Relaxed structures from a DFT study of the aqueous oxidation of the Si-Ge bond of SiH-Ge at a corner of a ten-atom cage cut from silicon and capped with H, as on a (111) face, with Si elsewhere (a cluster model of SiGe) by HO2⁻; 3 further explicit waters, multistep oxidation

They can include metastable forms and fragments. Learned potentials proposed many of the starting structures.

The reactants' complex (1 Ge, 23 H, 5 O and 9 Si atoms, charge -1, singlet), relaxed in B3LYP-D4 in a continuum of water:
38
pbc="F F F"
Si -3.41 -1.648 0.518
Si -1.168 -1.979 -0.095
Si -0.698 -0.606 -1.94
Si -1.001 1.648 -1.367
Si -3.24 1.961 -0.734
Si -3.752 0.597 1.108
Si -2.368 1.127 2.93
Si -0.118 0.8 2.348
Si 0.191 -1.446 1.743
Ge 0.362 2.256 0.507
O 3.54 -0.884 -1.125
O 4.92 -1.147 -1.54
O 2.407 -3.249 -1.257
O 3.923 0.318 1.199
O 2.943 1.299 -2.487
H -3.756 -2.529 1.669
H -4.304 -2.012 -0.617
H -0.966 -3.408 -0.472
H -1.637 -0.953 -3.045
H 0.685 -0.847 -2.43
H -0.681 2.52 -2.534
H -3.47 3.39 -0.382
H -4.147 1.62 -1.866
H -5.18 0.801 1.495
H -2.73 0.265 4.09
H -2.584 2.545 3.333
H 0.758 1.14 3.506
H 1.619 -1.712 1.435
H -0.198 -2.314 2.891
H 0.032 3.711 0.917
H 1.862 2.217 0.142
H 4.837 -1.282 -2.498
H 1.724 -3.18 -1.939
H 2.818 -2.328 -1.211
H 3.322 1.077 1.186
H 3.761 -0.142 0.318
H 3.15 0.468 -1.957
H 2.552 1.904 -1.841

The products' complex (1 Ge, 23 H, 5 O and 9 Si atoms, charge -1, singlet), relaxed in B3LYP-D4 in a continuum of water:
38
pbc="F F F"
Si -3.104 1.567 1.785
Si -2.448 1.977 -0.43
Si -2.914 0.015 -1.625
Si -1.892 -1.916 -0.763
Si -1.725 -2.009 1.583
Si -1.622 0.028 2.752
Si 0.476 1.073 2.855
Si 1.388 1.545 0.731
Si -0.227 2.742 -0.518
Ge 0.154 -2.229 -1.971
O 1.942 0.222 -0.013
O 0.946 -0.616 -2.262
O 2.283 -2.032 1.345
O 3.49 -0.741 -3.346
O 4.452 0.163 -0.852
H -3.09 2.829 2.577
H -4.499 1.041 1.801
H -3.328 3.042 -1.002
H -2.528 0.157 -3.058
H -4.392 -0.178 -1.585
H -2.744 -3.08 -1.154
H -0.591 -2.897 1.96
H -2.973 -2.684 2.05
H -2.082 -0.276 4.141
H 0.256 2.351 3.598
H 1.409 0.25 3.679
H 2.481 2.549 0.968
H -0.278 4.137 0.019
H 0.182 2.853 -1.949
H -0.13 -2.75 -3.396
H 1.184 -3.149 -1.276
H 1.305 -0.255 -1.389
H 2.136 -1.187 0.829
H 1.712 -2.682 0.911
H 3.95 -0.427 -2.536
H 2.543 -0.737 -3.066
H 4.767 1.079 -0.887
H 3.511 0.225 -0.505

An intermediate (1 Ge, 23 H, 5 O and 9 Si atoms, charge -1, singlet), relaxed in B3LYP-D4 in a continuum of water:
38
pbc="F F F"
Si -1.113 -0.189 -2.151
Si -0.282 -2.003 -0.922
Si 1.681 -2.777 -1.95
Si 3.281 -1.07 -1.86
Si 2.458 0.629 -3.245
Si 0.51 1.497 -2.266
Si 0.91 2.379 -0.122
Si 0.84 0.803 1.617
Si 0.103 -1.4 1.32
Ge 3.241 -0.181 0.396
O -0.607 1.56 2.368
O -0.85 1.013 3.698
O -3.17 -0.374 3.668
O -4.011 -0.535 1.065
O -2.91 1.94 0.93
H -2.364 0.338 -1.537
H -1.459 -0.642 -3.531
H -1.308 -3.091 -0.933
H 1.372 -3.218 -3.342
H 2.153 -3.988 -1.215
H 4.566 -1.582 -2.439
H 2.143 0.166 -4.628
H 3.452 1.736 -3.381
H -0.018 2.611 -3.113
H -0.092 3.474 0.069
H 2.243 3.046 -0.11
H 1.776 1.01 2.754
H -1.177 -1.662 2.043
H 1.092 -2.358 1.893
H 3.958 -1.349 1.192
H 4.445 0.849 0.323
H -1.711 0.519 3.596
H -3.512 -0.506 2.748
H -3.862 0.131 4.122
H -3.608 0.353 0.884
H -3.474 -1.165 0.561
H -2.622 2.216 0.047
H -2.076 1.821 1.449
